Relaxed structures from a DFT study of Rh(CH2CHCH2) adsorbed on Rh(111) precovered with 11.9 O per nm²

They can include metastable forms and reference structures, such as a clean host or a free molecule. Learned potentials proposed many of the starting structures, and made any amorphous part.

A slab (C3H5O12Rh65), relaxed in rev-vdW-DF2 with the first 32 atoms held:
85
Lattice="10.7803 0 0 -5.3901 9.336 0 0 0 25" pbc="T T F"
Rh 0 1.556 6
Rh 2.695 1.556 6
Rh 5.39 1.556 6
Rh 8.085 1.556 6
Rh -1.347 3.89 6
Rh 1.347 3.89 6
Rh 4.043 3.89 6
Rh 6.738 3.89 6
Rh -2.695 6.224 6
Rh 0 6.224 6
Rh 2.695 6.224 6
Rh 5.39 6.224 6
Rh -4.043 8.558 6
Rh -1.348 8.558 6
Rh 1.348 8.558 6
Rh 4.043 8.558 6
Rh 1.347 0.778 8.2
Rh 4.043 0.778 8.2
Rh 6.738 0.778 8.2
Rh 9.433 0.778 8.2
Rh 0 3.112 8.2
Rh 2.695 3.112 8.2
Rh 5.39 3.112 8.2
Rh 8.085 3.112 8.2
Rh -1.347 5.446 8.2
Rh 1.347 5.446 8.2
Rh 4.043 5.446 8.2
Rh 6.738 5.446 8.2
Rh -2.695 7.78 8.2
Rh 0 7.78 8.2
Rh 2.695 7.78 8.2
Rh 5.39 7.78 8.2
Rh 2.705 -0.001 10.393
Rh 5.375 0.009 10.374
Rh -1.337 2.329 10.385
Rh 1.338 2.34 10.375
Rh 4.049 2.326 10.393
Rh 6.744 2.328 10.351
Rh -2.691 4.666 10.382
Rh 0.009 4.662 10.386
Rh 2.702 4.662 10.351
Rh 5.411 4.661 10.397
Rh -4.027 6.988 10.395
Rh -1.339 7 10.35
Rh 1.353 7.002 10.392
Rh 4.03 7.009 10.369
Rh -5.382 9.333 10.351
Rh 2.698 9.332 10.392
Rh -1.321 3.873 12.529
Rh 2.719 1.542 12.619
Rh 5.348 1.543 12.639
Rh -0.009 1.6 12.643
Rh 1.305 3.877 12.642
Rh 6.73 3.954 12.632
Rh -2.755 6.204 12.631
Rh 5.406 6.216 12.607
Rh 2.694 6.274 12.635
Rh 1.366 8.548 12.612
Rh 3.998 8.533 12.634
Rh -1.357 8.602 12.64
Rh 8.053 1.568 12.703
Rh 4.015 3.904 12.73
Rh -0.025 6.248 12.703
Rh -4.069 8.578 12.73
O 9.428 0.752 13.85
O 6.693 0.738 13.855
O 1.358 0.844 13.87
O 2.646 3.072 13.867
O 5.423 3.116 13.852
O 8.131 3.175 13.928
O -1.385 5.378 13.918
O 1.367 5.463 13.852
O 4.058 5.515 13.859
O 5.338 7.733 13.859
O -2.682 7.753 13.854
O 0.014 7.84 13.855
Rh -1.079 3.739 15.201
H 1.308 2.477 15.865
H 9.983 1.142 16.243
H 1.202 4.959 16.298
C 0.462 2.913 16.404
C -0.733 2.173 16.593
C 0.388 4.31 16.624
H 9.358 2.446 17.402
H -0.243 4.703 17.432

A slab (C3H5O12Rh65), relaxed in rev-vdW-DF2 with the first 32 atoms held:
85
Lattice="10.7803 0 0 -5.3901 9.336 0 0 0 25" pbc="T T F"
Rh 0 1.556 6
Rh 2.695 1.556 6
Rh 5.39 1.556 6
Rh 8.085 1.556 6
Rh -1.347 3.89 6
Rh 1.347 3.89 6
Rh 4.043 3.89 6
Rh 6.738 3.89 6
Rh -2.695 6.224 6
Rh 0 6.224 6
Rh 2.695 6.224 6
Rh 5.39 6.224 6
Rh -4.043 8.558 6
Rh -1.348 8.558 6
Rh 1.348 8.558 6
Rh 4.043 8.558 6
Rh 1.347 0.778 8.2
Rh 4.043 0.778 8.2
Rh 6.738 0.778 8.2
Rh 9.433 0.778 8.2
Rh 0 3.112 8.2
Rh 2.695 3.112 8.2
Rh 5.39 3.112 8.2
Rh 8.085 3.112 8.2
Rh -1.347 5.446 8.2
Rh 1.347 5.446 8.2
Rh 4.043 5.446 8.2
Rh 6.738 5.446 8.2
Rh -2.695 7.78 8.2
Rh 0 7.78 8.2
Rh 2.695 7.78 8.2
Rh 5.39 7.78 8.2
Rh 2.701 0.009 10.372
Rh 1.345 2.335 10.388
Rh 4.04 2.328 10.382
Rh 6.73 2.322 10.369
Rh 9.431 2.332 10.38
Rh -2.688 4.676 10.365
Rh -0.001 4.662 10.393
Rh 2.687 4.668 10.374
Rh 5.391 4.654 10.356
Rh -4.031 7.008 10.362
Rh -1.336 7.009 10.374
Rh 1.348 6.997 10.396
Rh 4.034 7.003 10.366
Rh -0.006 9.326 10.352
Rh 2.695 9.331 10.391
Rh 5.388 9.329 10.392
Rh 6.665 3.927 12.536
Rh 5.418 6.195 12.457
Rh 5.383 1.592 12.631
Rh 4.143 3.925 12.594
Rh -2.776 6.221 12.6
Rh -4.088 8.509 12.59
Rh 1.345 8.566 12.608
Rh -0.025 1.528 12.686
Rh 2.7 1.575 12.734
Rh 8.043 1.555 12.703
Rh -1.406 3.9 12.709
Rh 1.376 3.921 12.718
Rh -0.025 6.237 12.739
Rh 2.762 6.261 12.658
Rh 4.056 8.444 12.651
Rh -1.393 8.551 12.851
O 1.309 0.694 13.845
O 9.414 0.672 13.837
O 6.701 0.774 13.858
O 4.078 0.87 13.914
O -0.015 3.099 13.863
O 2.837 3.212 13.86
O 7.901 3.189 13.857
O -1.47 5.468 13.869
O 1.426 5.494 13.873
O -2.877 7.692 13.903
O 0.083 7.789 13.899
O 3.521 7.292 14.233
Rh 4.589 5.741 14.757
H 7.14 4.739 15.475
H 5.286 3.05 15.61
C 5.152 4.053 16.017
C 6.201 4.988 15.975
H 6.623 7.128 16.054
C 5.898 6.347 16.291
H 4.332 4.166 16.739
H 5.19 6.577 17.097

A slab (C3H5O12Rh65), relaxed in rev-vdW-DF2 with the first 32 atoms held:
85
Lattice="10.7803 0 0 -5.3901 9.336 0 0 0 25" pbc="T T F"
Rh 0 1.556 6
Rh 2.695 1.556 6
Rh 5.39 1.556 6
Rh 8.085 1.556 6
Rh -1.347 3.89 6
Rh 1.347 3.89 6
Rh 4.043 3.89 6
Rh 6.738 3.89 6
Rh -2.695 6.224 6
Rh 0 6.224 6
Rh 2.695 6.224 6
Rh 5.39 6.224 6
Rh -4.043 8.558 6
Rh -1.348 8.558 6
Rh 1.348 8.558 6
Rh 4.043 8.558 6
Rh 1.347 0.778 8.2
Rh 4.043 0.778 8.2
Rh 6.738 0.778 8.2
Rh 9.433 0.778 8.2
Rh 0 3.112 8.2
Rh 2.695 3.112 8.2
Rh 5.39 3.112 8.2
Rh 8.085 3.112 8.2
Rh -1.347 5.446 8.2
Rh 1.347 5.446 8.2
Rh 4.043 5.446 8.2
Rh 6.738 5.446 8.2
Rh -2.695 7.78 8.2
Rh 0 7.78 8.2
Rh 2.695 7.78 8.2
Rh 5.39 7.78 8.2
Rh 6.739 2.335 10.326
Rh -1.342 6.999 10.348
Rh 2.699 0.002 10.377
Rh 8.09 0.001 10.386
Rh -1.345 2.332 10.387
Rh 1.334 2.343 10.37
Rh 4.045 2.326 10.38
Rh 0.003 4.66 10.396
Rh 2.702 4.672 10.376
Rh 5.398 4.667 10.397
Rh 8.073 4.676 10.367
Rh 1.348 6.999 10.394
Rh 4.03 6.999 10.353
Rh 6.738 6.997 10.379
Rh -0.006 9.334 10.386
Rh 5.385 9.334 10.381
Rh 8.096 1.539 12.608
Rh 2.724 1.551 12.59
Rh 5.363 1.556 12.628
Rh 1.31 3.845 12.626
Rh -1.325 3.873 12.585
Rh 6.739 3.921 12.613
Rh -2.751 6.193 12.629
Rh 5.427 6.224 12.637
Rh -4.063 8.564 12.643
Rh -1.377 8.607 12.62
Rh 4.046 8.595 12.624
Rh -0.078 1.604 12.659
Rh 4.032 3.885 12.72
Rh 1.325 8.565 12.693
Rh -0.043 6.236 12.76
Rh 2.698 6.223 12.794
O 1.334 0.834 13.79
O 6.727 0.817 13.842
O -2.701 7.781 13.836
O 5.381 7.795 13.85
O 2.656 3.047 13.864
O 5.437 3.101 13.852
O 8.176 3.074 13.944
O 1.299 5.346 13.891
O -1.435 5.376 13.859
O 4.134 5.446 13.891
O -0.065 7.857 13.877
O 2.722 7.869 13.884
Rh -1.225 2.124 15.004
H 0.524 0.054 15.778
H 1.351 2.426 16.06
H 3.436 9.013 16.068
C -0.096 0.81 16.262
C 9.285 0.608 16.41
C 0.356 2.142 16.413
H 8.728 1.167 17.176
H -0.084 2.787 17.184

A slab (C3H5O12Rh65), relaxed in rev-vdW-DF2 with the first 32 atoms held:
85
Lattice="10.7803 0 0 -5.3901 9.336 0 0 0 25" pbc="T T F"
Rh 0 1.556 6
Rh 2.695 1.556 6
Rh 5.39 1.556 6
Rh 8.085 1.556 6
Rh -1.347 3.89 6
Rh 1.347 3.89 6
Rh 4.043 3.89 6
Rh 6.738 3.89 6
Rh -2.695 6.224 6
Rh 0 6.224 6
Rh 2.695 6.224 6
Rh 5.39 6.224 6
Rh -4.043 8.558 6
Rh -1.348 8.558 6
Rh 1.348 8.558 6
Rh 4.043 8.558 6
Rh 1.347 0.778 8.2
Rh 4.043 0.778 8.2
Rh 6.738 0.778 8.2
Rh 9.433 0.778 8.2
Rh 0 3.112 8.2
Rh 2.695 3.112 8.2
Rh 5.39 3.112 8.2
Rh 8.085 3.112 8.2
Rh -1.347 5.446 8.2
Rh 1.347 5.446 8.2
Rh 4.043 5.446 8.2
Rh 6.738 5.446 8.2
Rh -2.695 7.78 8.2
Rh 0 7.78 8.2
Rh 2.695 7.78 8.2
Rh 5.39 7.78 8.2
Rh 6.736 2.333 10.325
Rh -1.341 7.001 10.348
Rh 2.7 0.004 10.378
Rh 5.385 -0.001 10.389
Rh 8.091 0.001 10.387
Rh 10.776 0.003 10.384
Rh -1.345 2.332 10.373
Rh 1.342 2.349 10.371
Rh 4.046 2.325 10.387
Rh 0.006 4.665 10.395
Rh 2.705 4.671 10.383
Rh 5.4 4.664 10.4
Rh 8.071 4.68 10.36
Rh 1.35 7.001 10.396
Rh 4.031 6.998 10.351
Rh 6.737 6.999 10.377
Rh -1.346 3.881 12.52
Rh 2.716 1.541 12.606
Rh 8.106 1.54 12.618
Rh -0.08 1.594 12.646
Rh 5.372 1.555 12.637
Rh 6.757 3.923 12.629
Rh -2.753 6.202 12.619
Rh 5.424 6.22 12.637
Rh -4.061 8.557 12.644
Rh -1.375 8.609 12.623
Rh 4.05 8.597 12.624
Rh 1.286 3.843 12.683
Rh 4.039 3.883 12.712
Rh 1.331 8.576 12.695
Rh -0.037 6.248 12.76
Rh 2.701 6.222 12.787
O 1.31 0.815 13.803
O -2.701 7.777 13.836
O 5.382 7.791 13.849
O 6.747 0.822 13.853
O 2.675 3.044 13.865
O 5.444 3.106 13.853
O 8.22 3.052 13.936
O -1.431 5.366 13.852
O 1.298 5.374 13.912
O 4.132 5.442 13.889
O -0.062 7.865 13.88
O 2.728 7.87 13.879
Rh -0.657 2.908 14.841
H 0.757 0.866 16.072
H 1.843 3.149 16.098
H 9.016 0.795 16.253
C 0.197 1.747 16.392
C 0.798 3.029 16.388
C 9.557 1.717 16.482
H 0.368 3.842 16.988
H 9.029 2.431 17.125

A slab (O12Rh64), relaxed in rev-vdW-DF2 with the first 32 atoms held:
76
Lattice="10.7803 0 0 -5.3901 9.336 0 0 0 25" pbc="T T F"
Rh 0 1.556 6
Rh 2.695 1.556 6
Rh 5.39 1.556 6
Rh 8.085 1.556 6
Rh -1.347 3.89 6
Rh 1.347 3.89 6
Rh 4.043 3.89 6
Rh 6.738 3.89 6
Rh -2.695 6.224 6
Rh 0 6.224 6
Rh 2.695 6.224 6
Rh 5.39 6.224 6
Rh -4.043 8.558 6
Rh -1.348 8.558 6
Rh 1.348 8.558 6
Rh 4.043 8.558 6
Rh 1.347 0.778 8.2
Rh 4.043 0.778 8.2
Rh 6.738 0.778 8.2
Rh 9.433 0.778 8.2
Rh 0 3.112 8.2
Rh 2.695 3.112 8.2
Rh 5.39 3.112 8.2
Rh 8.085 3.112 8.2
Rh -1.347 5.446 8.2
Rh 1.347 5.446 8.2
Rh 4.043 5.446 8.2
Rh 6.738 5.446 8.2
Rh -2.695 7.78 8.2
Rh 0 7.78 8.2
Rh 2.695 7.78 8.2
Rh 5.39 7.78 8.2
Rh 4.033 7.007 10.336
Rh 2.701 0.004 10.372
Rh -1.347 2.334 10.382
Rh 1.349 2.334 10.395
Rh 4.048 2.326 10.368
Rh 6.734 2.324 10.374
Rh -2.69 4.676 10.373
Rh 0 4.663 10.396
Rh 2.686 4.67 10.359
Rh 5.391 4.668 10.357
Rh -4.039 6.998 10.376
Rh -1.337 7.004 10.385
Rh 1.351 6.998 10.392
Rh -5.384 9.335 10.379
Rh -0.007 9.326 10.352
Rh 2.7 9.329 10.389
Rh 4.122 3.904 12.532
Rh 5.371 6.188 12.526
Rh 5.392 1.59 12.636
Rh 6.647 3.939 12.559
Rh -2.78 6.216 12.625
Rh 2.769 6.259 12.613
Rh -4.066 8.523 12.583
Rh 4.047 8.461 12.617
Rh 1.362 8.559 12.625
Rh -0.021 1.528 12.703
Rh 8.062 1.553 12.711
Rh -1.395 3.905 12.714
Rh 1.399 3.933 12.75
Rh 2.707 1.584 12.763
Rh 0.011 6.226 12.752
Rh -1.384 8.544 12.851
O 7.897 3.196 13.843
O 1.312 0.694 13.851
O 9.412 0.653 13.854
O 6.711 0.77 13.852
O 4.092 0.861 13.916
O -0.01 3.104 13.872
O 2.883 3.233 13.868
O -1.451 5.473 13.867
O 1.474 5.524 13.89
O 4.171 6.92 13.918
O -2.874 7.695 13.901
O 0.091 7.789 13.899
